Relaxed structures from a DFT study of In on C's site at the coherent twin boundary on (111) in C (Fd-3m)

They can include metastable forms and reference structures, such as a clean host or a free molecule. Learned potentials proposed many of the starting structures, and made any amorphous part.

A guest at one site (C431In, charge -1), relaxed in r2SCAN:
432
Lattice="7.5515 -4.3599 0 0 8.7197 0 0 0 37.0507" pbc="T T T"
C 3.767 -2.175 1.47
C 6.289 -2.179 1.48
C 0 0 1.492
C 2.52 0.003 1.48
C 5.035 0 1.484
C 1.263 2.181 1.48
C 3.786 2.185 1.47
C 6.294 2.176 1.48
C 0 4.349 1.47
C 2.517 4.36 1.484
C 5.032 4.362 1.48
C 1.258 6.536 1.48
C 5.015 -2.895 1.974
C 1.261 -0.728 2.002
C 3.773 -0.724 1.995
C 6.292 -0.731 1.995
C 0 1.455 2.002
C 2.537 1.464 1.974
C 5.039 1.454 1.995
C 1.26 3.629 1.995
C 3.779 3.636 1.995
C 6.291 3.632 2.002
C 0 5.79 1.974
C 2.513 5.814 1.995
C 5.005 -2.89 3.494
C 1.267 -0.732 3.544
C 3.775 -0.721 3.541
C 6.288 -0.731 3.541
C 0 1.463 3.544
C 2.547 1.47 3.494
C 5.04 1.451 3.541
C 1.264 3.629 3.541
C 3.777 3.639 3.541
C 6.285 3.628 3.544
C 0 5.779 3.494
C 2.512 5.81 3.541
C 6.233 -3.599 4.022
C 1.319 0.761 4.022
C 0 7.196 4.022
C 2.518 -1.454 4.061
C 5.023 -1.444 4.052
C 3.79 0.732 4.052
C 6.291 0.711 4.052
C 0 2.907 4.061
C 2.529 2.916 4.052
C 5.034 2.906 4.061
C 1.261 5.071 4.052
C 3.762 5.092 4.052
C 6.007 -3.468 5.491
C 1.545 0.892 5.491
C 0 6.935 5.491
C 2.515 -1.452 5.609
C 5.003 -1.412 5.62
C 3.828 0.733 5.62
C 6.273 0.678 5.62
C 0 2.903 5.609
C 2.549 2.948 5.62
C 5.037 2.908 5.609
C 1.279 5.038 5.62
C 3.724 5.093 5.62
C 3.759 -2.171 6.132
C 6.233 -2.137 6.112
In 0 0 6.126
C 2.585 0.03 6.112
C 5.035 0 6.128
C 6.286 2.106 6.112
C 1.319 2.223 6.112
C 3.793 2.189 6.132
C 0 4.34 6.132
C 2.517 4.36 6.128
C 4.967 4.39 6.112
C 1.266 6.465 6.112
C 3.767 -2.175 7.687
C 6.283 -2.182 7.694
C 2.521 0.009 7.694
C 5.035 0 7.686
C 1.269 2.178 7.694
C 3.786 2.185 7.687
C 6.3 2.172 7.694
C 0 4.349 7.687
C 2.517 4.36 7.686
C 5.031 4.369 7.694
C 1.252 6.532 7.694
C 0 0 8.016
C 5.028 -2.903 8.21
C 3.774 -0.722 8.208
C 6.29 -0.731 8.208
C 2.524 1.457 8.21
C 5.04 1.452 8.208
C 1.262 3.629 8.208
C 3.778 3.638 8.208
C 0 5.805 8.21
C 2.512 5.812 8.208
C 1.268 -0.732 8.286
C 0 1.463 8.286
C 6.285 3.628 8.286
C 5.036 -2.907 9.787
C 1.288 -0.744 9.836
C 3.78 -0.727 9.784
C 6.292 -0.724 9.784
C 5.033 1.45 9.784
C 0 1.487 9.836
C 2.516 1.452 9.787
C 1.26 3.636 9.784
C 3.772 3.633 9.784
C 6.264 3.616 9.836
C 0 5.814 9.787
C 2.52 5.81 9.784
C 3.778 -2.181 10.301
C 6.289 -2.17 10.32
C 0 0 10.336
C 2.528 -0.002 10.32
C 5.035 0 10.3
C 1.263 2.19 10.32
C 3.774 2.179 10.301
C 6.287 2.171 10.32
C 0 4.362 10.301
C 2.517 4.36 10.3
C 5.024 4.358 10.32
C 1.265 6.531 10.32
C 3.776 -2.18 11.845
C 5.035 0 11.845
C 3.777 2.18 11.845
C 0 4.359 11.845
C 2.517 4.36 11.845
C 6.287 -2.175 11.854
C 0 0 11.859
C 2.525 0.002 11.854
C 1.265 2.184 11.854
C 6.292 2.172 11.854
C 5.027 4.362 11.854
C 1.26 6.532 11.854
C 6.29 -3.632 12.365
C 2.519 -1.454 12.362
C 5.032 -1.452 12.363
C 1.262 0.728 12.365
C 3.779 0.728 12.363
C 6.293 0.723 12.363
C 0 2.908 12.362
C 2.52 2.908 12.363
C 5.033 2.905 12.362
C 1.259 5.083 12.363
C 3.773 5.088 12.363
C 0 7.262 12.365
C 6.292 -3.633 13.901
C 2.518 -1.454 13.9
C 5.033 -1.452 13.901
C 1.261 0.727 13.901
C 3.778 0.727 13.901
C 6.293 0.724 13.901
C 0 2.907 13.9
C 2.519 2.907 13.901
C 5.034 2.906 13.9
C 1.259 5.084 13.901
C 3.774 5.087 13.901
C 0 7.264 13.901
C 5.033 -2.906 14.413
C 1.259 -0.727 14.412
C 3.776 -0.726 14.413
C 6.293 -0.727 14.413
C 0 1.453 14.412
C 2.519 1.454 14.413
C 5.035 1.453 14.413
C 1.259 3.632 14.413
C 3.776 3.634 14.413
C 6.293 3.633 14.412
C 0 5.811 14.413
C 2.517 5.813 14.413
C 5.034 -2.907 15.951
C 1.259 -0.727 15.95
C 3.776 -0.727 15.951
C 6.293 -0.727 15.951
C 0 1.453 15.95
C 2.518 1.453 15.951
C 5.035 1.453 15.951
C 1.259 3.632 15.951
C 3.776 3.633 15.951
C 6.293 3.633 15.95
C 0 5.812 15.951
C 2.517 5.813 15.951
C 3.776 -2.18 16.463
C 6.293 -2.18 16.463
C 0 0 16.463
C 2.517 0 16.463
C 5.035 0 16.463
C 1.259 2.18 16.463
C 3.776 2.18 16.463
C 6.293 2.179 16.463
C 0 4.359 16.463
C 2.517 4.36 16.463
C 5.035 4.36 16.463
C 1.259 6.539 16.463
C 3.776 -2.18 18.001
C 6.293 -2.18 18.001
C 0 0 18
C 2.517 0 18.001
C 5.035 0 18.001
C 1.259 2.18 18.001
C 3.776 2.18 18.001
C 6.293 2.18 18.001
C 0 4.359 18.001
C 2.517 4.36 18.001
C 5.035 4.36 18.001
C 1.259 6.539 18.001
C 6.293 -3.634 18.513
C 2.517 -1.454 18.513
C 5.035 -1.454 18.513
C 1.259 0.726 18.513
C 3.776 0.726 18.513
C 6.293 0.726 18.513
C 0 2.906 18.513
C 2.517 2.906 18.513
C 5.035 2.906 18.513
C 1.259 5.086 18.513
C 3.776 5.086 18.513
C 0 7.266 18.513
C 6.293 -3.634 20.051
C 2.517 -1.454 20.051
C 5.035 -1.454 20.051
C 1.259 0.726 20.051
C 3.776 0.726 20.051
C 6.293 0.726 20.051
C 0 2.906 20.051
C 2.517 2.906 20.051
C 5.035 2.906 20.051
C 1.259 5.086 20.051
C 3.776 5.086 20.051
C 0 7.266 20.051
C 5.035 -2.907 20.563
C 1.259 -0.727 20.563
C 3.776 -0.727 20.563
C 6.293 -0.727 20.563
C 0 1.453 20.563
C 2.517 1.453 20.563
C 5.035 1.453 20.563
C 1.259 3.633 20.563
C 3.776 3.633 20.563
C 6.293 3.633 20.563
C 0 5.813 20.563
C 2.517 5.813 20.563
C 5.035 -2.907 22.101
C 1.259 -0.727 22.101
C 3.776 -0.727 22.101
C 6.293 -0.727 22.101
C 0 1.453 22.101
C 2.517 1.453 22.101
C 5.035 1.453 22.101
C 1.259 3.633 22.101
C 3.776 3.633 22.101
C 6.293 3.633 22.101
C 0 5.813 22.101
C 2.517 5.813 22.101
C 3.776 -2.18 22.613
C 6.293 -2.18 22.613
C 0 0 22.613
C 2.517 0 22.613
C 5.035 0 22.613
C 1.259 2.18 22.613
C 3.776 2.18 22.613
C 6.293 2.18 22.613
C 0 4.36 22.613
C 2.517 4.36 22.613
C 5.035 4.36 22.613
C 1.259 6.539 22.613
C 3.776 -2.18 24.15
C 6.293 -2.18 24.15
C 0 0 24.15
C 2.517 0 24.15
C 5.035 0 24.15
C 1.259 2.18 24.15
C 3.776 2.18 24.15
C 6.293 2.18 24.15
C 0 4.36 24.15
C 2.517 4.36 24.15
C 5.035 4.36 24.15
C 1.259 6.539 24.15
C 6.293 -3.634 24.663
C 2.517 -1.454 24.663
C 5.035 -1.454 24.663
C 1.259 0.726 24.663
C 3.776 0.726 24.663
C 6.293 0.726 24.663
C 0 2.906 24.663
C 2.517 2.906 24.663
C 5.035 2.906 24.663
C 1.259 5.086 24.663
C 3.776 5.086 24.663
C 0 7.266 24.663
C 6.293 -3.634 26.199
C 2.517 -1.454 26.199
C 5.035 -1.454 26.199
C 1.259 0.726 26.199
C 3.776 0.726 26.199
C 6.293 0.726 26.199
C 0 2.906 26.199
C 2.517 2.906 26.199
C 5.035 2.906 26.199
C 1.259 5.086 26.199
C 3.776 5.086 26.199
C 0 7.266 26.199
C 5.035 -2.907 26.715
C 1.259 -0.727 26.715
C 3.776 -0.727 26.715
C 6.293 -0.727 26.715
C 0 1.453 26.715
C 2.517 1.453 26.715
C 5.035 1.453 26.715
C 1.259 3.633 26.715
C 3.776 3.633 26.715
C 6.293 3.633 26.715
C 0 5.813 26.715
C 2.517 5.813 26.715
C 5.035 -2.907 28.277
C 1.259 -0.727 28.277
C 3.776 -0.727 28.277
C 6.293 -0.727 28.277
C 0 1.453 28.277
C 2.517 1.453 28.277
C 5.035 1.453 28.277
C 1.259 3.633 28.277
C 3.776 3.633 28.277
C 6.293 3.633 28.277
C 0 5.813 28.277
C 2.517 5.813 28.277
C 6.293 -3.634 28.793
C 2.517 -1.454 28.793
C 5.035 -1.454 28.793
C 1.259 0.726 28.793
C 3.776 0.726 28.793
C 6.293 0.726 28.793
C 0 2.906 28.793
C 2.517 2.906 28.793
C 5.035 2.906 28.793
C 1.259 5.086 28.793
C 3.776 5.086 28.793
C 0 7.266 28.793
C 6.293 -3.634 30.329
C 2.517 -1.454 30.329
C 5.035 -1.454 30.329
C 1.259 0.726 30.329
C 3.776 0.726 30.329
C 6.293 0.726 30.329
C 0 2.906 30.329
C 2.517 2.906 30.329
C 5.035 2.906 30.329
C 1.259 5.086 30.329
C 3.776 5.086 30.329
C 0 7.266 30.329
C 3.776 -2.18 30.842
C 6.293 -2.18 30.842
C 0 0 30.842
C 2.517 0 30.842
C 5.035 0 30.842
C 1.259 2.18 30.842
C 3.776 2.18 30.842
C 6.293 2.18 30.842
C 0 4.36 30.842
C 2.517 4.36 30.842
C 5.035 4.36 30.842
C 1.259 6.539 30.842
C 3.776 -2.18 32.38
C 6.293 -2.18 32.379
C 0 0 32.379
C 2.517 0 32.379
C 5.035 0 32.379
C 1.259 2.179 32.379
C 3.776 2.18 32.38
C 6.293 2.18 32.379
C 0 4.36 32.38
C 2.517 4.36 32.379
C 5.035 4.36 32.379
C 1.259 6.54 32.379
C 5.035 -2.907 32.892
C 1.258 -0.727 32.892
C 3.776 -0.727 32.892
C 6.293 -0.727 32.892
C 0 1.452 32.892
C 2.517 1.453 32.892
C 5.035 1.453 32.892
C 1.259 3.633 32.892
C 3.776 3.633 32.892
C 6.294 3.633 32.892
C 0 5.813 32.892
C 2.517 5.813 32.892
C 5.035 -2.907 34.43
C 1.258 -0.727 34.429
C 3.776 -0.727 34.429
C 6.293 -0.727 34.429
C 0 1.452 34.429
C 2.517 1.453 34.43
C 5.035 1.453 34.429
C 1.259 3.633 34.429
C 3.776 3.633 34.429
C 6.294 3.633 34.429
C 0 5.813 34.43
C 2.517 5.813 34.429
C 6.294 -3.634 34.943
C 2.516 -1.453 34.94
C 5.034 -1.453 34.942
C 1.258 0.726 34.943
C 3.776 0.726 34.942
C 6.293 0.726 34.942
C 0 2.905 34.94
C 2.518 2.907 34.942
C 5.036 2.907 34.94
C 1.259 5.086 34.942
C 3.776 5.086 34.942
C 0 7.267 34.943
C 6.293 -3.634 36.483
C 2.515 -1.452 36.476
C 5.033 -1.453 36.48
C 1.259 0.726 36.483
C 3.777 0.727 36.48
C 6.293 0.725 36.48
C 0 2.904 36.476
C 2.519 2.907 36.48
C 5.037 2.908 36.476
C 1.259 5.085 36.48
C 3.775 5.087 36.48
C 0 7.266 36.483
C 3.77 -2.177 36.988
C 6.293 -2.18 36.993
C 0 0 36.999
C 2.518 0 36.993
C 5.035 0 36.994
C 1.259 2.18 36.993
C 3.782 2.183 36.988
C 6.293 2.179 36.993
C 0 4.353 36.988
C 2.517 4.36 36.994
C 5.034 4.36 36.993
C 1.259 6.539 36.993

A guest at one site (C431In, charge -1), relaxed in r2SCAN:
432
Lattice="7.5515 -4.3599 0 0 8.7197 0 0 0 37.0507" pbc="T T T"
C 6.278 -2.172 1.46
C 2.525 -0.005 1.472
C 5.035 0.001 1.489
C 7.55 0 1.489
C 1.259 2.189 1.472
C 3.791 2.188 1.46
C 6.294 2.178 1.489
C 2.519 4.359 1.489
C 5.034 4.361 1.489
C 7.544 4.355 1.472
C 1.259 6.521 1.46
C 3.775 6.538 1.489
C 5.032 -2.906 2
C 7.518 -2.887 1.956
C 3.779 -0.729 2.002
C 6.291 -0.726 2
C 2.552 1.473 1.956
C 5.037 1.454 2
C 1.259 3.637 2.002
C 3.778 3.634 2
C 6.29 3.631 2.002
C 0 5.81 2
C 2.518 5.81 2
C 1.259 7.953 1.956
C 7.537 -2.899 3.473
C 2.532 1.461 3.473
C 1.259 7.976 3.473
C 3.782 -0.731 3.554
C 6.296 -0.727 3.553
C 5.033 1.45 3.553
C 7.55 1.456 3.553
C 1.259 3.64 3.554
C 3.773 3.633 3.553
C 6.287 3.629 3.554
C 2.519 5.816 3.553
C 5.036 5.81 3.553
C 1.259 0.726 3.709
C 2.527 -1.454 4.066
C 5.043 -1.459 4.073
C 3.781 0.718 4.066
C 6.293 0.726 4.071
C 0.005 2.915 4.066
C 2.513 2.915 4.066
C 5.026 2.901 4.073
C 7.542 2.906 4.066
C 1.259 5.096 4.073
C 3.776 5.086 4.071
C 6.288 5.078 4.066
C 5.051 -1.463 5.628
C 7.544 -1.38 5.648
In 1.259 0.726 5.607
C 3.843 0.696 5.648
C 6.293 0.726 5.631
C 5.018 2.897 5.628
C 7.492 2.863 5.648
C 2.525 2.979 5.648
C 1.259 5.105 5.628
C 3.776 5.086 5.631
C 6.226 5.056 5.648
C 2.577 7.222 5.648
C 5.086 -0.007 6.141
C 7.532 0.048 6.141
C 6.261 2.138 6.141
C 2.538 4.408 6.141
C 4.983 4.353 6.141
C 3.808 6.498 6.141
C 6.295 -2.182 6.152
C 3.774 2.178 6.152
C 1.259 6.542 6.152
C 2.799 -0.163 6.266
C 1.259 2.504 6.266
C 7.27 4.197 6.266
C 6.292 -2.18 7.699
C 2.576 -0.035 7.734
C 5.049 -0.006 7.706
C 7.549 0.015 7.706
C 1.259 2.248 7.734
C 3.777 2.18 7.699
C 6.281 2.17 7.706
C 7.493 4.325 7.734
C 2.52 4.375 7.706
C 5.02 4.354 7.706
C 1.259 6.538 7.699
C 3.788 6.529 7.706
C 7.544 -2.903 8.216
C 6.299 -0.723 8.221
C 5.035 1.445 8.221
C 2.525 1.457 8.216
C 7.545 1.456 8.221
C 3.77 3.636 8.221
C 2.524 5.816 8.221
C 5.034 5.805 8.221
C 1.259 7.984 8.216
C 3.806 -0.744 8.267
C 6.263 3.616 8.267
C 1.259 3.667 8.267
C 7.549 -2.906 9.784
C 3.795 -0.738 9.808
C 6.298 -0.727 9.791
C 5.033 1.448 9.791
C 2.52 1.454 9.784
C 7.549 1.457 9.791
C 3.771 3.633 9.791
C 6.274 3.622 9.808
C 1.259 3.655 9.808
C 2.52 5.817 9.791
C 5.037 5.808 9.791
C 1.259 7.99 9.784
C 6.295 -2.181 10.305
C 2.521 -0.002 10.303
C 5.041 -0.003 10.315
C 7.55 0.006 10.315
C 1.259 2.183 10.303
C 3.775 2.179 10.305
C 6.288 2.175 10.315
C 2.519 4.366 10.315
C 5.028 4.357 10.315
C 7.548 4.357 10.303
C 1.259 6.541 10.305
C 3.781 6.535 10.315
C 6.294 -2.181 11.844
C 0 -0.001 11.842
C 2.518 -0.001 11.842
C 5.038 0 11.849
C 7.55 0.002 11.849
C 1.259 2.18 11.842
C 3.775 2.179 11.844
C 6.292 2.176 11.849
C 2.519 4.362 11.849
C 5.031 4.36 11.849
C 1.259 6.54 11.844
C 3.777 6.536 11.849
C 6.293 -3.634 12.357
C 2.518 -1.454 12.357
C 5.036 -1.455 12.36
C 1.259 0.726 12.355
C 3.776 0.726 12.357
C 6.293 0.726 12.365
C 0 2.906 12.357
C 2.517 2.906 12.357
C 5.033 2.905 12.36
C 1.259 5.087 12.36
C 3.776 5.086 12.365
C 0 7.266 12.357
C 6.293 -3.634 13.895
C 2.517 -1.454 13.895
C 5.035 -1.454 13.897
C 1.259 0.726 13.894
C 3.776 0.726 13.895
C 6.293 0.726 13.899
C 0 2.906 13.895
C 2.517 2.906 13.895
C 5.034 2.906 13.897
C 1.259 5.087 13.897
C 3.776 5.086 13.899
C 0 7.266 13.895
C 5.035 -2.907 14.41
C 1.259 -0.727 14.408
C 3.776 -0.727 14.408
C 6.293 -0.728 14.41
C 0 1.453 14.408
C 2.517 1.453 14.408
C 5.034 1.453 14.41
C 1.259 3.633 14.408
C 3.776 3.632 14.41
C 6.293 3.633 14.408
C 0 5.813 14.41
C 2.517 5.813 14.41
C 5.035 -2.907 15.947
C 1.259 -0.727 15.946
C 3.776 -0.727 15.946
C 6.293 -0.728 15.947
C 0 1.453 15.946
C 2.517 1.453 15.946
C 5.034 1.453 15.947
C 1.259 3.633 15.946
C 3.776 3.632 15.947
C 6.293 3.633 15.946
C 0 5.813 15.947
C 2.517 5.813 15.947
C 3.776 -2.18 16.459
C 6.293 -2.181 16.459
C 0 0 16.459
C 2.517 0 16.459
C 5.035 -0.001 16.459
C 1.259 2.179 16.459
C 3.776 2.179 16.459
C 6.293 2.179 16.459
C 0 4.359 16.459
C 2.517 4.359 16.459
C 5.035 4.359 16.459
C 1.259 6.54 16.459
C 3.776 -2.18 17.997
C 6.293 -2.181 17.997
C 0 -0.001 17.997
C 2.517 -0.001 17.997
C 5.035 -0.001 17.997
C 1.259 2.179 17.997
C 3.776 2.179 17.997
C 6.293 2.179 17.997
C 0 4.359 17.997
C 2.517 4.359 17.997
C 5.035 4.359 17.997
C 1.259 6.539 17.997
C 6.293 -3.634 18.509
C 2.517 -1.454 18.509
C 5.035 -1.454 18.509
C 1.259 0.726 18.509
C 3.776 0.726 18.509
C 6.293 0.726 18.509
C 0 2.906 18.509
C 2.517 2.906 18.509
C 5.034 2.906 18.509
C 1.259 5.086 18.509
C 3.776 5.086 18.509
C 0 7.266 18.509
C 6.293 -3.634 20.047
C 2.517 -1.454 20.047
C 5.035 -1.454 20.047
C 1.259 0.726 20.047
C 3.776 0.726 20.047
C 6.293 0.726 20.047
C 0 2.906 20.047
C 2.517 2.906 20.047
C 5.035 2.906 20.047
C 1.259 5.086 20.047
C 3.776 5.086 20.047
C 0 7.266 20.047
C 5.035 -2.907 20.56
C 1.259 -0.727 20.56
C 3.776 -0.727 20.56
C 6.293 -0.727 20.56
C 0 1.453 20.56
C 2.517 1.453 20.56
C 5.035 1.453 20.56
C 1.259 3.633 20.56
C 3.776 3.633 20.56
C 6.293 3.633 20.56
C 0 5.813 20.56
C 2.517 5.813 20.56
C 5.035 -2.907 22.097
C 1.259 -0.727 22.097
C 3.776 -0.727 22.097
C 6.293 -0.727 22.097
C 0 1.453 22.097
C 2.517 1.453 22.097
C 5.035 1.453 22.097
C 1.259 3.633 22.097
C 3.776 3.633 22.097
C 6.293 3.633 22.097
C 0 5.813 22.097
C 2.517 5.813 22.097
C 3.776 -2.18 22.61
C 6.293 -2.18 22.61
C 0 -0.001 22.61
C 2.517 -0.001 22.61
C 5.035 -0.001 22.61
C 1.259 2.179 22.61
C 3.776 2.179 22.61
C 6.293 2.179 22.61
C 0 4.359 22.61
C 2.517 4.359 22.61
C 5.035 4.359 22.61
C 1.259 6.539 22.61
C 3.776 -2.18 24.147
C 6.293 -2.18 24.147
C 0 -0.001 24.147
C 2.517 -0.001 24.147
C 5.035 -0.001 24.147
C 1.259 2.179 24.147
C 3.776 2.179 24.147
C 6.293 2.179 24.147
C 0 4.359 24.147
C 2.517 4.359 24.147
C 5.035 4.359 24.147
C 1.259 6.539 24.147
C 6.293 -3.634 24.66
C 2.517 -1.454 24.66
C 5.035 -1.454 24.66
C 1.259 0.726 24.66
C 3.776 0.726 24.66
C 6.293 0.726 24.66
C 0 2.906 24.66
C 2.517 2.906 24.66
C 5.035 2.906 24.66
C 1.259 5.086 24.66
C 3.776 5.086 24.66
C 0 7.266 24.66
C 6.293 -3.634 26.196
C 2.517 -1.454 26.196
C 5.035 -1.454 26.196
C 1.259 0.726 26.196
C 3.776 0.726 26.196
C 6.293 0.726 26.196
C 0 2.906 26.196
C 2.517 2.906 26.196
C 5.035 2.906 26.196
C 1.259 5.086 26.196
C 3.776 5.086 26.196
C 0 7.266 26.196
C 5.035 -2.907 26.712
C 1.259 -0.727 26.712
C 3.776 -0.727 26.712
C 6.293 -0.727 26.712
C 0 1.453 26.712
C 2.517 1.453 26.712
C 5.035 1.453 26.712
C 1.259 3.633 26.712
C 3.776 3.633 26.712
C 6.293 3.633 26.712
C 0 5.813 26.712
C 2.517 5.813 26.712
C 5.035 -2.907 28.274
C 1.259 -0.727 28.274
C 3.776 -0.727 28.274
C 6.293 -0.727 28.274
C 0 1.453 28.274
C 2.517 1.453 28.274
C 5.035 1.453 28.274
C 1.259 3.633 28.274
C 3.776 3.633 28.274
C 6.293 3.633 28.274
C 0 5.813 28.274
C 2.517 5.813 28.274
C 6.293 -3.634 28.79
C 2.517 -1.454 28.79
C 5.035 -1.454 28.79
C 1.259 0.726 28.79
C 3.776 0.726 28.79
C 6.293 0.726 28.79
C 0 2.906 28.79
C 2.517 2.906 28.79
C 5.035 2.906 28.79
C 1.259 5.086 28.79
C 3.776 5.086 28.79
C 0 7.266 28.79
C 6.293 -3.634 30.327
C 2.517 -1.454 30.327
C 5.035 -1.454 30.327
C 1.259 0.726 30.326
C 3.776 0.726 30.327
C 6.293 0.726 30.326
C 0 2.906 30.327
C 2.517 2.906 30.327
C 5.035 2.906 30.327
C 1.259 5.086 30.327
C 3.776 5.086 30.326
C 0 7.266 30.327
C 3.776 -2.18 30.839
C 6.293 -2.18 30.84
C 0 0 30.839
C 2.517 0 30.839
C 5.035 0 30.839
C 1.259 2.179 30.839
C 3.776 2.179 30.84
C 6.293 2.179 30.839
C 0 4.359 30.839
C 2.517 4.359 30.839
C 5.035 4.359 30.839
C 1.259 6.539 30.84
C 3.776 -2.18 32.377
C 6.293 -2.18 32.377
C 0 0 32.377
C 2.517 0 32.377
C 5.034 0 32.377
C 1.259 2.179 32.377
C 3.776 2.179 32.377
C 6.293 2.179 32.377
C 0 4.359 32.377
C 2.518 4.359 32.377
C 5.035 4.36 32.377
C 1.259 6.539 32.377
C 5.034 -2.907 32.889
C 1.259 -0.727 32.89
C 3.775 -0.727 32.889
C 6.293 -0.727 32.889
C 0 1.453 32.89
C 2.517 1.453 32.89
C 5.035 1.453 32.889
C 1.259 3.632 32.889
C 3.776 3.633 32.889
C 6.294 3.633 32.889
C 0 5.812 32.889
C 2.517 5.812 32.889
C 5.033 -2.907 34.427
C 3.775 -0.727 34.425
C 6.292 -0.727 34.427
C 0 1.453 34.428
C 2.518 1.453 34.428
C 5.036 1.453 34.427
C 1.259 3.632 34.425
C 3.777 3.633 34.427
C 6.294 3.633 34.425
C 0 5.811 34.427
C 2.517 5.811 34.427
C 1.259 7.992 34.428
C 6.292 -3.633 34.939
C 5.031 -1.452 34.938
C 1.259 0.726 34.942
C 3.777 0.726 34.939
C 6.293 0.726 34.942
C -0.001 2.907 34.939
C 2.518 2.907 34.939
C 5.038 2.908 34.938
C 1.259 5.082 34.938
C 3.776 5.086 34.942
C 0 7.265 34.939
C 2.518 7.265 34.939
C 5.03 -1.451 36.474
C 7.549 -1.452 36.477
C 1.259 0.726 36.481
C 3.779 0.727 36.477
C 6.293 0.726 36.482
C 2.52 2.908 36.477
C 5.039 2.909 36.474
C 1.259 5.081 36.474
C 3.776 5.086 36.482
C 6.29 5.087 36.477
C 0 7.262 36.477
C 2.518 7.262 36.477
C 6.283 -2.174 36.982
C 2.521 -0.003 36.989
C 5.034 0 36.995
C 1.259 2.184 36.989
C 3.787 2.186 36.982
C 6.294 2.179 36.995
C 0 4.359 36.995
C 2.518 4.359 36.995
C 5.035 4.36 36.995
C 7.548 4.357 36.989
C 1.259 6.527 36.982
C 3.775 6.539 36.995
